Relaxed structures: P21/c Co2Al9(101) on P63/mmc Ti(0001)

2 cells of Co2Al9(101) on 19 of Ti(0001), with [11-1] along [7-810]; the film is strained by +2.7% and +1.7% in the plane and −1.3% along its normal. The learned potential PET-MAD placed the film on the substrate, for up to three pairs of terminations. DFT then relaxed up to 6 Å on each side of the interface, with the rest of the substrate held and the rest of the film rigid, and the same atoms of each slab alone.

The interface (90 Al, 20 Co and 95 Ti atoms), relaxed in r2SCAN+rVV10:
205
Lattice="-1.465 -12.6873 0 10.255 -7.6124 0 0 0 35.84" pbc="T T F"
Ti 5.851 -16.915 7.082
Ti 8.781 -16.915 7.082
Ti 1.456 -14.378 7.082
Ti 4.386 -14.377 7.082
Ti 7.316 -14.377 7.082
Ti -0.009 -11.84 7.082
Ti 2.921 -11.84 7.082
Ti 5.851 -11.84 7.082
Ti 8.781 -11.84 7.082
Ti 1.456 -9.303 7.082
Ti 4.386 -9.303 7.082
Ti 7.316 -9.303 7.082
Ti -0.009 -6.765 7.082
Ti 2.921 -6.765 7.082
Ti 5.851 -6.765 7.082
Ti 8.781 -6.765 7.082
Ti 1.456 -4.228 7.082
Ti 4.386 -4.228 7.082
Ti -0.009 -1.69 7.082
Ti 8.79 -18.609 9.253
Ti 4.395 -16.072 9.253
Ti 7.325 -16.072 9.253
Ti 0 -13.534 9.253
Ti 2.93 -13.534 9.253
Ti 5.86 -13.534 9.253
Ti 8.79 -13.534 9.253
Ti 1.465 -10.997 9.253
Ti 4.395 -10.997 9.253
Ti 7.325 -10.997 9.253
Ti 0 -8.459 9.253
Ti 2.93 -8.459 9.253
Ti 5.86 -8.459 9.253
Ti 8.79 -8.459 9.253
Ti 1.465 -5.922 9.253
Ti 4.395 -5.922 9.253
Ti 7.325 -5.922 9.253
Ti 0 -3.384 9.253
Ti 2.93 -3.384 9.253
Ti 5.86 -16.916 11.612
Ti 8.79 -16.916 11.612
Ti 1.465 -14.379 11.612
Ti 4.395 -14.379 11.612
Ti 7.325 -14.379 11.612
Ti 0 -11.841 11.612
Ti 2.93 -11.841 11.612
Ti 5.86 -11.841 11.612
Ti 8.79 -11.841 11.612
Ti 1.465 -9.304 11.612
Ti 4.395 -9.304 11.612
Ti 7.325 -9.304 11.612
Ti 0 -6.766 11.612
Ti 2.93 -6.767 11.612
Ti 5.86 -6.766 11.612
Ti 8.79 -6.766 11.612
Ti 1.465 -4.229 11.612
Ti 4.395 -4.229 11.612
Ti 0 -1.692 11.612
Ti 5.856 -13.497 13.805
Ti 2.97 -3.417 13.793
Ti -0.067 -13.528 13.854
Ti 3.004 -13.523 13.905
Ti 8.869 -13.462 13.861
Ti 4.306 -11.019 13.92
Ti -0.024 -8.503 13.924
Ti 2.885 -8.445 13.887
Ti 1.46 -5.991 13.867
Ti -0.018 -3.351 13.881
Ti 8.75 -18.617 13.972
Ti 7.373 -16.193 13.972
Ti 4.513 -16.015 13.953
Ti 1.422 -11.084 14.023
Ti 7.333 -10.936 14.012
Ti 8.772 -8.46 14.023
Ti 4.346 -5.997 13.986
Ti 7.167 -5.848 14.019
Ti 5.942 -8.424 14.058
Ti 1.464 -14.415 15.913
Ti 7.44 -14.345 15.911
Ti 1.456 -4.296 15.999
Ti 5.806 -11.847 16.107
Ti 4.337 -9.331 16.073
Ti -0.006 -6.853 16.141
Ti 4.468 -4.076 16.085
Ti 4.524 -14.295 16.209
Ti -0.207 -11.978 16.223
Ti 8.887 -11.867 16.203
Ti 1.548 -9.391 16.212
Ti 2.778 -6.802 16.223
Ti 8.514 -6.645 16.219
Ti 0.041 -1.777 16.192
Ti 9.005 -16.965 16.274
Ti 2.845 -11.967 16.325
Ti 5.683 -6.699 16.419
Ti 6.008 -16.714 16.477
Ti 7.384 -9.28 16.455
Co 6.428 -13.972 17.814
Co 2.188 -3.46 17.882
Al 2.688 -14.85 18.2
Al 0.312 -13.763 18.237
Al 5.602 -10.127 18.281
Al 7.858 -18.012 18.448
Al 8.39 -15.215 18.362
Al 7.41 -12.032 18.44
Al 9.454 -7.99 18.41
Al 3.998 -7.887 18.37
Al 3.807 -5.214 18.434
Al 2.944 -10.268 18.493
Al 0.835 -8.158 18.535
Al 4.554 -12.622 18.56
Al 0.88 -5.499 18.575
Al 0.339 -10.781 18.692
Al 6.548 -5.333 18.674
Al 0.001 -3.026 18.738
Al 5.076 -15.435 19.002
Co 2.195 -12.513 19.023
Al 6.78 -7.902 18.958
Co 8.073 -9.93 19.073
Co -0.95 -9.134 20.018
Co 5.007 -6.564 20.073
Al 6.871 -13.861 20.218
Al 2.452 -3.597 20.2
Al 2.527 -6.592 20.501
Al 6.931 -16.67 20.579
Al 3.07 -14.252 20.743
Al 0.618 -13.023 20.728
Al 6.438 -10.672 20.695
Al 8.587 -18.973 20.826
Al 8.846 -11.823 20.778
Al 4.248 -8.861 20.804
Al -0.635 -6.865 20.918
Al 5.12 -4.278 21.043
Al 2.87 -11.294 21.05
Al 8.705 -8.71 21.068
Al 1.205 -9.024 21.252
Al 7.078 -6.426 21.37
Co 0.837 -4.997 21.41
Co 5.27 -15.155 21.511
Al 5.051 -12.825 21.981
Al 0.619 -2.665 21.951
Al 8.959 -16.738 22.44
Co 4.868 -10.505 22.437
Al 4.537 -6.606 22.45
Co 0.468 -0.35 22.433
Al 7.186 -14.416 22.831
Al 0.632 -11.198 22.808
Al 6.495 -8.674 22.801
Al 2.778 -4.261 22.791
Al 6.014 -16.896 23.093
Al 1.619 -6.746 23.093
Al 1.25 -13.931 23.165
Al 7.11 -11.393 23.165
Al 7.555 -19.196 23.5
Al 3.865 -14.76 23.455
Al 3.16 -9.046 23.5
Al -0.531 -4.61 23.455
Al 3.327 -11.892 23.785
Al 9.187 -9.355 23.785
Co 0.73 -8.979 23.811
Co 6.59 -6.441 23.811
Al 9.401 -14.848 24.25
Al 5.006 -4.698 24.25
Co 7.837 -13.103 24.751
Al -0.618 -12.721 24.789
Al 5.242 -10.183 24.789
Co 3.442 -2.954 24.751
Al 9.048 -17.446 25.117
Al 5.441 -13.031 25.094
Al 4.653 -7.296 25.117
Al 1.046 -2.881 25.094
Al 1.436 -10.669 25.413
Al 7.296 -8.132 25.413
Al 6.976 -15.356 25.481
Al 2.581 -5.207 25.481
Al 5.803 -17.823 25.702
Al 1.408 -7.673 25.702
Al 2.133 -13.397 25.818
Al 7.993 -10.859 25.818
Al 4.033 -15.505 26.062
Al -0.362 -5.355 26.062
Co 3.706 -11.554 26.224
Co 9.566 -9.017 26.224
Al 7.944 -19.382 26.64
Al 3.549 -9.232 26.64
Co 7.675 -17.09 27.118
Co 3.28 -6.94 27.118
Al 7.361 -13.177 27.229
Al 2.966 -3.027 27.229
Al -0.132 -13.265 27.399
Al 5.728 -10.728 27.399
Al 9.197 -15.223 27.632
Al 4.803 -5.074 27.632
Al 4.572 -13.338 27.704
Al -0.356 -10.217 27.728
Al 5.504 -7.679 27.728
Al 0.177 -3.188 27.704
Al 5.934 -15.756 28.035
Al 2.125 -11.196 28.031
Al 7.985 -8.658 28.031
Al 1.539 -5.607 28.035
Co 3.611 -15.431 28.334
Co 9.471 -12.893 28.334
Al 1.612 -8.352 28.307
Al 7.472 -5.815 28.307
Al 2.139 -13.688 28.847
Al 7.999 -11.151 28.847

The strained slab of P21/c Co2Al9(101) alone (90 Al and 20 Co atoms), relaxed in r2SCAN+rVV10:
110
Lattice="-1.465 -12.6873 0 10.255 -7.6124 0 0 0 24" pbc="T T F"
Co 6.587 -13.68 6.481
Co 2.193 -3.529 6.48
Al 0.406 -13.708 6.566
Al 6.265 -11.171 6.565
Al 2.653 -14.954 6.755
Al 8.512 -12.417 6.755
Al 7.992 -18.052 6.999
Al 8.299 -15.204 7.009
Al 3.597 -7.902 6.999
Al 3.904 -5.053 7.009
Al 4.457 -12.946 7.127
Al 3.418 -10.533 7.145
Al 9.278 -7.995 7.146
Al 0.06 -2.796 7.121
Al 5.301 -15.484 7.416
Al 0.905 -5.333 7.415
Al 0.921 -8.032 7.502
Al 6.781 -5.496 7.502
Co 2.232 -12.615 7.763
Co 8.092 -10.078 7.762
Al 0.695 -10.867 7.897
Al 6.555 -8.33 7.897
Co -0.873 -9.17 8.54
Co 4.987 -6.633 8.539
Al 6.78 -13.635 8.763
Al 2.384 -3.485 8.763
Al 6.994 -16.65 9.186
Al 0.475 -13.342 9.239
Al 6.334 -10.805 9.238
Al 2.599 -6.5 9.186
Al 3.069 -14.289 9.366
Al 8.93 -11.75 9.365
Al 8.56 -19.03 9.451
Al 4.165 -8.88 9.451
Al -0.755 -6.836 9.589
Al 5.105 -4.299 9.589
Al 2.827 -11.341 9.744
Al 8.687 -8.804 9.744
Al 1.214 -9.018 10.017
Al 7.074 -6.481 10.017
Co 5.267 -15.187 10.076
Co 0.871 -5.037 10.076
Al 5.041 -12.856 10.611
Al 0.646 -2.706 10.612
Al 8.95 -16.775 11.051
Co 4.848 -10.533 11.065
Al 4.556 -6.625 11.051
Co 0.453 -0.383 11.065
Al 7.198 -14.427 11.382
Al 0.598 -11.251 11.405
Al 6.458 -8.714 11.405
Al 2.803 -4.277 11.382
Al 5.996 -16.913 11.707
Al 1.601 -6.763 11.707
Al 1.232 -13.948 11.779
Al 7.092 -11.41 11.779
Al 7.537 -19.213 12.114
Al 3.847 -14.777 12.069
Al 9.707 -12.24 12.069
Al 3.142 -9.064 12.114
Al 3.31 -11.91 12.399
Al 9.17 -9.372 12.399
Co 0.712 -8.996 12.425
Co 6.572 -6.458 12.425
Al 9.383 -14.865 12.864
Al 4.988 -4.715 12.864
Co 7.819 -13.121 13.364
Al -0.635 -12.738 13.403
Al 5.225 -10.2 13.403
Co 3.424 -2.971 13.364
Al 9.03 -17.464 13.731
Al 5.423 -13.049 13.708
Al 4.635 -7.314 13.731
Al 1.028 -2.899 13.708
Al 1.418 -10.686 14.027
Al 7.278 -8.149 14.027
Al 6.958 -15.374 14.095
Al 2.564 -5.224 14.095
Al 5.785 -17.84 14.316
Al 1.39 -7.691 14.316
Al 2.115 -13.414 14.432
Al 7.975 -10.877 14.432
Al 4.015 -15.523 14.676
Al -0.38 -5.373 14.676
Co 3.688 -11.572 14.837
Co 9.548 -9.034 14.837
Al 7.926 -19.4 15.253
Al 3.531 -9.25 15.253
Co 7.657 -17.107 15.732
Co 3.262 -6.957 15.732
Al 7.343 -13.194 15.843
Al 2.948 -3.044 15.843
Al -0.15 -13.283 16.013
Al 5.71 -10.745 16.013
Al 9.18 -15.241 16.246
Al 4.785 -5.091 16.246
Al 4.554 -13.355 16.317
Al -0.374 -10.234 16.342
Al 5.486 -7.697 16.342
Al 0.16 -3.205 16.317
Al 5.917 -15.774 16.648
Al 2.108 -11.213 16.645
Al 7.968 -8.675 16.645
Al 1.522 -5.624 16.648
Co 3.593 -15.448 16.948
Co 9.453 -12.911 16.948
Al 1.594 -8.37 16.921
Al 7.454 -5.832 16.921
Al 2.121 -13.706 17.461
Al 7.981 -11.168 17.461

The interface (90 Al, 20 Co and 95 Ti atoms), relaxed in r2SCAN+rVV10:
205
Lattice="-1.465 -12.6873 0 10.255 -7.6124 0 0 0 34.56" pbc="T T F"
Ti 5.851 -16.915 6.545
Ti 8.781 -16.915 6.545
Ti 1.456 -14.378 6.545
Ti 4.386 -14.377 6.545
Ti 7.316 -14.377 6.545
Ti -0.009 -11.84 6.545
Ti 2.921 -11.84 6.545
Ti 5.851 -11.84 6.545
Ti 8.781 -11.84 6.545
Ti 1.456 -9.303 6.545
Ti 4.386 -9.303 6.545
Ti 7.316 -9.303 6.545
Ti -0.009 -6.765 6.545
Ti 2.921 -6.765 6.545
Ti 5.851 -6.765 6.545
Ti 8.781 -6.765 6.545
Ti 1.456 -4.228 6.545
Ti 4.386 -4.228 6.545
Ti -0.009 -1.69 6.545
Ti 8.79 -18.609 8.717
Ti 4.395 -16.072 8.717
Ti 7.325 -16.072 8.717
Ti 0 -13.534 8.717
Ti 2.93 -13.534 8.717
Ti 5.86 -13.534 8.717
Ti 8.79 -13.534 8.717
Ti 1.465 -10.997 8.717
Ti 4.395 -10.997 8.717
Ti 7.325 -10.997 8.717
Ti 0 -8.459 8.717
Ti 2.93 -8.459 8.717
Ti 5.86 -8.459 8.717
Ti 8.79 -8.459 8.717
Ti 1.465 -5.922 8.717
Ti 4.395 -5.922 8.717
Ti 7.325 -5.922 8.717
Ti 0 -3.384 8.717
Ti 2.93 -3.384 8.717
Ti 5.86 -16.916 11.076
Ti 8.79 -16.916 11.076
Ti 1.465 -14.379 11.076
Ti 4.395 -14.379 11.076
Ti 7.325 -14.379 11.076
Ti 0 -11.841 11.076
Ti 2.93 -11.841 11.076
Ti 5.86 -11.841 11.076
Ti 8.79 -11.841 11.076
Ti 1.465 -9.304 11.076
Ti 4.395 -9.304 11.076
Ti 7.325 -9.304 11.076
Ti 0 -6.766 11.076
Ti 2.93 -6.767 11.076
Ti 5.86 -6.766 11.076
Ti 8.79 -6.766 11.076
Ti 1.465 -4.229 11.076
Ti 4.395 -4.229 11.076
Ti 0 -1.692 11.076
Ti 8.761 -18.762 13.182
Ti 2.893 -13.698 13.24
Ti 4.474 -10.825 13.299
Ti 8.783 -8.531 13.319
Ti 0.165 -8.324 13.283
Ti 4.459 -16.116 13.355
Ti 5.79 -13.468 13.399
Ti 7.342 -11.074 13.442
Ti 1.262 -10.893 13.369
Ti 2.945 -8.542 13.421
Ti 4.523 -5.969 13.43
Ti 1.385 -5.854 13.392
Ti 7.384 -5.881 13.425
Ti -0.014 -3.363 13.425
Ti 2.912 -3.402 13.4
Ti 7.317 -15.963 13.513
Ti 0.029 -13.48 13.506
Ti 8.793 -13.548 13.456
Ti 5.922 -8.399 13.476
Ti 2.931 -11.886 15.136
Ti -1.1 -9.585 15.217
Ti 4.269 -14.449 15.522
Ti 9.023 -6.923 15.46
Ti 2.9 -6.686 15.484
Ti 5.577 -11.779 15.611
Ti 4.41 -4.216 15.621
Ti 5.886 -16.888 15.74
Ti 1.409 -14.388 15.701
Ti 7.441 -9.443 15.736
Ti -0.06 -7.024 15.736
Ti 1.478 -4.19 15.685
Ti 0.008 -1.655 15.667
Ti 4.494 -8.963 15.798
Ti 7.123 -14.08 15.903
Ti 8.956 -11.981 15.864
Ti 1.764 -9.458 15.866
Ti 6.242 -6.793 15.979
Ti 0.28 -11.745 16.211
Co 7.924 -16.053 16.72
Co 2.818 -12.393 17.15
Co 8.117 -7.886 17.492
Co 3.013 -4.266 17.54
Al 7.729 -18.249 17.699
Al 6.994 -11.64 17.729
Al -0.308 -9.325 17.782
Al 1.698 -7.571 17.804
Al 4.171 -6.433 17.846
Al 2.779 -14.79 17.918
Al 4.96 -13.365 17.879
Al 4.351 -10.767 17.994
Al 9.127 -10.192 17.965
Al 0.647 -5.104 18.103
Al 5.541 -4.218 18.065
Al 8.918 -14.453 18.196
Al 6.053 -8.828 18.224
Al 0.119 -0.237 18.166
Al 6.493 -16.003 18.527
Al 1.167 -12.828 18.709
Al 1.886 -10.299 18.683
Al 1.64 -2.642 18.653
Co 3.66 -8.574 18.802
Al 6.92 -6.289 18.867
Co 8.739 -12.281 19.119
Al 6.801 -13.524 19.746
Co -0.312 -11.168 19.665
Co 4.756 -14.944 19.791
Al 8.284 -8.354 19.938
Al 3.144 -4.624 19.89
Al 7.604 -18.256 20.334
Al 7.089 -10.918 20.279
Al 2.411 -14.552 20.438
Al 2.095 -7.458 20.382
Al 4.393 -12.561 20.546
Al -0.462 -8.824 20.495
Al 4.744 -7.04 20.484
Al 9.859 -10.823 20.572
Al 3.849 -9.891 20.805
Al 9.107 -13.805 20.905
Al 5.902 -4.529 20.882
Al 0.795 -0.739 20.874
Al 1.694 -11.745 21.128
Al 6.817 -15.682 21.209
Co 7.064 -6.664 21.291
Co 1.913 -2.905 21.287
Al 1.225 -5.141 21.7
Al 6.325 -8.885 21.753
Al 4.424 -14.814 22.244
Co 5.609 -11.122 22.198
Al -0.704 -11.023 22.198
Co 0.51 -7.36 22.211
Al 6.773 -13.283 22.549
Al 1.645 -9.477 22.549
Al 8.758 -7.87 22.597
Al 3.63 -4.064 22.597
Al 6.722 -17.873 22.878
Al 1.594 -14.067 22.878
Al 8 -10.793 22.95
Al 2.872 -6.987 22.95
Al 8.728 -15.98 23.238
Al 3.601 -12.174 23.238
Al 5.596 -6.784 23.217
Al 0.469 -2.978 23.217
Co 6.357 -15.502 23.588
Al 9.555 -13.261 23.567
Co 1.229 -11.696 23.588
Al 4.427 -9.455 23.567
Al 4.429 -16.833 24.013
Al -0.698 -13.027 24.013
Co 9.119 -9.286 24.545
Co 3.992 -5.48 24.545
Al 5.854 -11.575 24.59
Al 0.726 -7.769 24.59
Al 6.751 -8.84 24.835
Al 1.624 -5.034 24.835
Al 4.671 -14.172 24.912
Al -0.457 -10.366 24.912
Al 7.437 -14.042 25.186
Al 2.309 -10.235 25.186
Al 8.761 -6.887 25.223
Al 3.633 -3.081 25.223
Al 6.75 -16.92 25.466
Al 1.622 -13.113 25.466
Al 8.783 -11.493 25.551
Al 3.655 -7.687 25.551
Al 5.983 -6.079 25.873
Al 0.856 -2.273 25.873
Co 4.736 -9.848 26.053
Co -0.392 -6.042 26.053
Al 9.137 -15.827 26.604
Al 4.01 -12.021 26.604
Co 8.39 -18.021 26.912
Co 3.263 -14.215 26.912
Al 8.656 -9.17 26.997
Al 3.528 -5.364 26.997
Al 6.601 -11.023 27.145
Al 1.473 -7.216 27.145
Al 4.249 -16.385 27.192
Al -0.878 -12.579 27.192
Al 5.925 -8.278 27.425
Al 0.797 -4.471 27.425
Al 5.655 -14.074 27.523
Al 0.528 -10.268 27.523
Al 8.18 -13.238 27.677
Al 3.052 -9.431 27.677
Al 8.008 -6.574 27.824
Al 2.881 -2.768 27.824
Al 6.877 -16.512 28.094
Al 1.75 -12.706 28.094

The strained slab of P21/c Co2Al9(101) alone (90 Al and 20 Co atoms), relaxed in r2SCAN+rVV10:
110
Lattice="-1.465 -12.6873 0 10.255 -7.6124 0 0 0 25.6" pbc="T T F"
Al 7.25 -18.413 7.335
Co 7.91 -16.155 7.306
Al 2.122 -14.606 7.336
Co 2.781 -12.347 7.31
Al 6.687 -11.647 8.018
Co 8.087 -7.917 8.036
Al 1.557 -7.842 8.019
Co 2.96 -4.111 8.037
Al 8.889 -10.127 8.33
Al 3.759 -6.321 8.329
Al 4.442 -13.48 8.358
Al -0.685 -9.674 8.358
Al 9.292 -14.636 8.553
Al 4.169 -10.83 8.554
Al 5.171 -3.866 8.639
Al 0.043 -0.059 8.639
Al 6.003 -8.941 8.729
Al 0.875 -5.136 8.728
Al 6.403 -16.467 8.979
Al 1.273 -12.663 8.981
Al 6.76 -6.311 9.146
Al 1.632 -2.506 9.146
Co 8.723 -12.338 9.282
Co 3.596 -8.533 9.281
Al 1.766 -10.055 9.446
Al 6.891 -13.856 9.452
Co 4.888 -14.993 10.167
Co -0.24 -11.187 10.167
Al 8.234 -8.375 10.322
Al 3.107 -4.57 10.322
Al 7.618 -18.38 10.523
Al 2.49 -14.575 10.523
Al 7.093 -11.123 10.638
Al 1.966 -7.319 10.639
Al 4.612 -12.597 10.931
Al 9.829 -10.841 10.875
Al -0.514 -8.791 10.93
Al 4.702 -7.035 10.874
Al 9.022 -13.737 11.232
Al 3.894 -9.931 11.232
Al 5.945 -4.555 11.26
Al 0.817 -0.749 11.26
Al 6.862 -15.645 11.532
Al 1.734 -11.838 11.532
Co 7.07 -6.683 11.654
Co 1.943 -2.877 11.654
Al 6.33 -8.923 12.06
Al 1.202 -5.118 12.06
Al 4.42 -14.839 12.58
Co 5.654 -11.137 12.591
Al -0.708 -11.032 12.58
Co 0.527 -7.332 12.591
Al 6.794 -13.29 12.893
Al 1.666 -9.484 12.893
Al 8.778 -7.878 12.941
Al 3.651 -4.072 12.941
Al 6.743 -17.88 13.222
Al 1.615 -14.074 13.222
Al 8.021 -10.801 13.294
Al 2.893 -6.995 13.294
Al 8.749 -15.988 13.582
Al 3.622 -12.181 13.582
Al 5.617 -6.791 13.561
Al 0.489 -2.985 13.561
Co 6.378 -15.51 13.932
Al 9.576 -13.269 13.911
Co 1.25 -11.704 13.932
Al 4.448 -9.463 13.911
Al 4.45 -16.841 14.357
Al -0.677 -13.035 14.357
Al 5.875 -11.582 14.934
Co 9.14 -9.293 14.889
Al 0.747 -7.776 14.934
Co 4.013 -5.487 14.889
Al 6.772 -8.847 15.179
Al 1.645 -5.041 15.179
Al 4.692 -14.179 15.256
Al -0.436 -10.373 15.256
Al 7.458 -14.049 15.53
Al 2.33 -10.243 15.53
Al 8.781 -6.894 15.567
Al 3.654 -3.088 15.567
Al 6.771 -16.927 15.81
Al 1.643 -13.121 15.81
Al 8.804 -11.501 15.895
Al 3.676 -7.695 15.895
Al 6.004 -6.087 16.217
Al 0.877 -2.281 16.217
Co 4.757 -9.856 16.397
Co -0.371 -6.05 16.397
Al 9.158 -15.835 16.948
Al 4.031 -12.029 16.948
Co 8.411 -18.029 17.256
Co 3.284 -14.223 17.256
Al 8.677 -9.178 17.341
Al 3.549 -5.372 17.341
Al 4.27 -16.392 17.536
Al -0.857 -12.586 17.536
Al 6.621 -11.03 17.489
Al 1.494 -7.224 17.489
Al 5.946 -8.285 17.769
Al 0.818 -4.479 17.769
Al 5.676 -14.082 17.867
Al 0.548 -10.275 17.867
Al 8.2 -13.245 18.021
Al 3.073 -9.439 18.021
Al 8.029 -6.582 18.168
Al 2.902 -2.775 18.168
Al 6.898 -16.52 18.438
Al 1.771 -12.713 18.438

The interface (90 Al, 20 Co and 95 Ti atoms), relaxed in r2SCAN+rVV10:
205
Lattice="-1.465 -12.6873 0 10.255 -7.6124 0 0 0 34.56" pbc="T T F"
Ti 5.851 -16.915 6.598
Ti 8.781 -16.915 6.598
Ti 1.456 -14.378 6.598
Ti 4.386 -14.377 6.598
Ti 7.316 -14.377 6.598
Ti -0.009 -11.84 6.598
Ti 2.921 -11.84 6.598
Ti 5.851 -11.84 6.598
Ti 8.781 -11.84 6.598
Ti 1.456 -9.303 6.598
Ti 4.386 -9.303 6.598
Ti 7.316 -9.303 6.598
Ti -0.009 -6.765 6.598
Ti 2.921 -6.765 6.598
Ti 5.851 -6.765 6.598
Ti 8.781 -6.765 6.598
Ti 1.456 -4.228 6.598
Ti 4.386 -4.228 6.598
Ti -0.009 -1.69 6.598
Ti 8.79 -18.609 8.769
Ti 4.395 -16.072 8.769
Ti 7.325 -16.072 8.769
Ti 0 -13.534 8.769
Ti 2.93 -13.534 8.769
Ti 5.86 -13.534 8.769
Ti 8.79 -13.534 8.769
Ti 1.465 -10.997 8.769
Ti 4.395 -10.997 8.769
Ti 7.325 -10.997 8.769
Ti 0 -8.459 8.769
Ti 2.93 -8.459 8.769
Ti 5.86 -8.459 8.769
Ti 8.79 -8.459 8.769
Ti 1.465 -5.922 8.769
Ti 4.395 -5.922 8.769
Ti 7.325 -5.922 8.769
Ti 0 -3.384 8.769
Ti 2.93 -3.384 8.769
Ti 5.86 -16.916 11.128
Ti 8.79 -16.916 11.128
Ti 1.465 -14.379 11.128
Ti 4.395 -14.379 11.128
Ti 7.325 -14.379 11.128
Ti 0 -11.841 11.128
Ti 2.93 -11.841 11.128
Ti 5.86 -11.841 11.128
Ti 8.79 -11.841 11.128
Ti 1.465 -9.304 11.128
Ti 4.395 -9.304 11.128
Ti 7.325 -9.304 11.128
Ti 0 -6.766 11.128
Ti 2.93 -6.767 11.128
Ti 5.86 -6.766 11.128
Ti 8.79 -6.766 11.128
Ti 1.465 -4.229 11.128
Ti 4.395 -4.229 11.128
Ti 0 -1.692 11.128
Ti 8.854 -8.393 13.335
Ti 4.363 -16.086 13.38
Ti 2.892 -13.577 13.375
Ti 7.334 -11.081 13.379
Ti 1.374 -11.023 13.444
Ti 4.446 -10.952 13.446
Ti -0.014 -8.492 13.352
Ti 5.831 -8.408 13.359
Ti 7.294 -6.001 13.385
Ti -0.035 -3.4 13.389
Ti 8.748 -18.602 13.516
Ti 7.41 -16.032 13.547
Ti 8.735 -13.566 13.454
Ti 0.041 -13.525 13.46
Ti 5.822 -13.507 13.538
Ti 2.996 -8.382 13.45
Ti 1.46 -5.978 13.529
Ti 4.319 -5.879 13.543
Ti 2.964 -3.326 13.457
Ti 7.406 -9.334 15.399
Ti 5.811 -17.023 15.479
Ti 1.592 -9.28 15.49
Ti -0.073 -1.696 15.546
Ti 4.201 -14.394 15.637
Ti 2.982 -11.807 15.571
Ti 4.465 -9.226 15.645
Ti -0.13 -6.942 15.624
Ti 1.497 -4.175 15.612
Ti 8.891 -11.908 15.716
Ti 8.693 -6.768 15.722
Ti 8.99 -17.008 15.837
Ti 5.637 -6.713 15.83
Ti 4.382 -4.135 15.761
Ti 1.332 -14.347 15.923
Ti -0.157 -12.015 15.908
Ti 7.095 -14.322 15.994
Ti 6.094 -11.582 16.019
Ti 2.812 -6.642 16.238
Co 8.317 -10.266 17.441
Co 2.508 -12.88 17.509
Al 5.087 -15.864 17.712
Al 6.816 -8.28 17.677
Al 0.493 -5.545 17.716
Al 1.266 -10.765 17.791
Al 0.957 -8.203 17.829
Al 7.213 -5.731 17.841
Al 0.568 -2.885 17.821
Al 4.922 -13.152 17.957
Al 3.795 -10.718 17.979
Al 8.673 -15.285 18.065
Al 9.442 -8.2 18.108
Al 7.978 -12.651 18.19
Al 4.292 -8.106 18.224
Al 4.501 -5.329 18.192
Al 8.771 -18.369 18.259
Al 2.532 -15.22 18.289
Al 0.45 -13.167 18.692
Co 2.29 -4.285 18.748
Al 6.313 -10.582 18.802
Co 6.614 -14.449 19.004
Al 2.414 -6.603 19.345
Al 6.869 -16.76 19.463
Co 2.47 -9.074 19.652
Co 8.45 -6.504 19.769
Al 2.911 -12.837 19.868
Al 8.823 -10.366 19.854
Al 4.657 -15.231 20.243
Al 0.841 -10.828 20.333
Al 6.783 -8.292 20.273
Al 0.339 -5.02 20.276
Al 1.517 -2.607 20.418
Al 5.84 -12.776 20.544
Al 0.321 -8.061 20.487
Al 6.2 -5.562 20.463
Al 4.288 -10.466 20.795
Al 10.172 -7.961 20.82
Al 3.601 -4.699 20.769
Al 8.005 -14.87 20.869
Al 8.541 -17.822 21.133
Al 4.122 -7.641 21.073
Co 0.864 -13.101 21.238
Co 6.715 -10.556 21.242
Al 2.445 -14.813 21.698
Al 8.301 -12.277 21.692
Co 4.005 -16.57 22.141
Al 2.212 -9.299 22.144
Co -0.379 -6.394 22.147
Al 8.076 -6.779 22.175
Al 6.442 -16.641 22.479
Al 2.743 -12.219 22.539
Al 8.603 -9.681 22.539
Al 2.061 -6.473 22.457
Al 0.133 -11.371 22.82
Al 5.993 -8.833 22.82
Al 4.895 -14.336 22.891
Al 0.5 -4.187 22.891
Al 6.096 -11.88 23.176
Al -0.507 -8.677 23.161
Al 5.353 -6.139 23.161
Al 1.701 -1.731 23.176
Co 8.141 -18.103 23.527
Al 7.835 -14.185 23.518
Co 3.746 -7.953 23.527
Al 3.44 -4.035 23.518
Al 3.95 -10.285 23.959
Al 9.81 -7.747 23.959
Co 4.176 -12.603 24.51
Co -0.219 -2.453 24.51
Al 4.487 -16.594 24.56
Al 0.092 -6.444 24.56
Al 1.733 -8.75 24.849
Al 7.593 -6.213 24.849
Al 2.56 -14.404 24.961
Al 8.42 -11.867 24.961
Al 7.447 -16.446 25.117
Al 3.052 -6.296 25.117
Al 1.953 -11.713 25.18
Al 7.813 -9.176 25.18
Al -0.601 -10.731 25.317
Al 5.259 -8.193 25.317
Al 5.877 -14.084 25.398
Al 1.482 -3.935 25.398
Al -0.141 -13.611 25.778
Al 5.719 -11.074 25.778
Co 8.26 -14.2 26.038
Co 3.865 -4.05 26.038
Al -0.432 -8.279 26.679
Al 5.428 -5.742 26.679
Co 1.11 -10.03 26.841
Co 6.97 -7.492 26.841
Al 4.229 -15.64 27.102
Al 4.136 -12.919 27.097
Al -0.166 -5.49 27.102
Al -0.259 -2.769 27.097
Al 3.356 -10.367 27.33
Al 9.216 -7.829 27.33
Al 6.683 -18.071 27.408
Al 2.288 -7.921 27.408
Al 7.247 -12.548 27.52
Al 2.852 -2.398 27.52
Al 6.921 -15.44 27.573
Al 2.526 -5.29 27.573
Al 1.504 -12.327 27.808
Al 7.364 -9.79 27.808
Al -0.767 -11.082 27.975
Al 5.093 -8.544 27.975
Co 5.453 -11.088 28.055
Co 1.058 -0.938 28.055
